Relaxed structures: Fm-3m Pt(100) on P42/m PdS(001)

10 cells of Pt(100) on 2 of PdS(001), with [021] along [110]; the film is strained by +3.6% and +3.6% in the plane and −6.2% along its normal. The learned potential PET-MAD placed the film on the substrate, for up to three pairs of terminations. DFT then relaxed up to 6 Å on each side of the interface, with the rest of the substrate held and the rest of the film rigid, and the same atoms of each slab alone.

The strained slab of Fm-3m Pt(100) alone (Pt60), relaxed in r2SCAN+rVV10:
60
Lattice="6.4478 6.4478 0 -6.4478 6.4478 0 0 0 22.4" pbc="T T F"
Pt 1.204 2.468 6.67
Pt -1.375 3.757 6.67
Pt -3.954 5.047 6.67
Pt 2.494 5.047 6.67
Pt -0.085 6.336 6.67
Pt -2.664 7.626 6.67
Pt 3.784 7.626 6.67
Pt 1.204 8.915 6.67
Pt -1.375 10.205 6.67
Pt -0.085 12.784 6.67
Pt -0.73 1.823 8.468
Pt 0.559 4.402 8.468
Pt -2.02 5.691 8.468
Pt 4.428 5.691 8.468
Pt -4.599 6.981 8.468
Pt 1.849 6.981 8.468
Pt -0.73 8.27 8.468
Pt -3.309 9.56 8.468
Pt 3.138 9.56 8.468
Pt 0.559 10.85 8.468
Pt 1.203 2.467 10.293
Pt -1.376 3.756 10.293
Pt -3.955 5.046 10.293
Pt 2.493 5.046 10.293
Pt -0.086 6.336 10.293
Pt -2.665 7.625 10.293
Pt 3.783 7.625 10.293
Pt 1.203 8.915 10.293
Pt -1.376 10.204 10.293
Pt -0.086 12.784 10.293
Pt -0.731 1.822 12.124
Pt 0.558 4.401 12.124
Pt -2.021 5.691 12.124
Pt 4.427 5.691 12.124
Pt -4.6 6.98 12.124
Pt 1.848 6.98 12.124
Pt -0.731 8.27 12.124
Pt -3.311 9.559 12.124
Pt 3.137 9.559 12.124
Pt 0.558 10.849 12.124
Pt 1.206 2.468 13.967
Pt -1.373 3.758 13.967
Pt -3.953 5.047 13.967
Pt 2.495 5.047 13.967
Pt -0.084 6.337 13.967
Pt -2.663 7.626 13.967
Pt 3.785 7.626 13.967
Pt 1.206 8.916 13.967
Pt -1.373 10.205 13.967
Pt -0.084 12.784 13.967
Pt -0.728 1.825 15.763
Pt 0.562 4.404 15.763
Pt -2.017 5.694 15.763
Pt 4.431 5.694 15.763
Pt -4.596 6.983 15.763
Pt 1.851 6.983 15.763
Pt -0.728 8.273 15.763
Pt -3.307 9.562 15.763
Pt 3.141 9.562 15.763
Pt 0.562 10.852 15.763
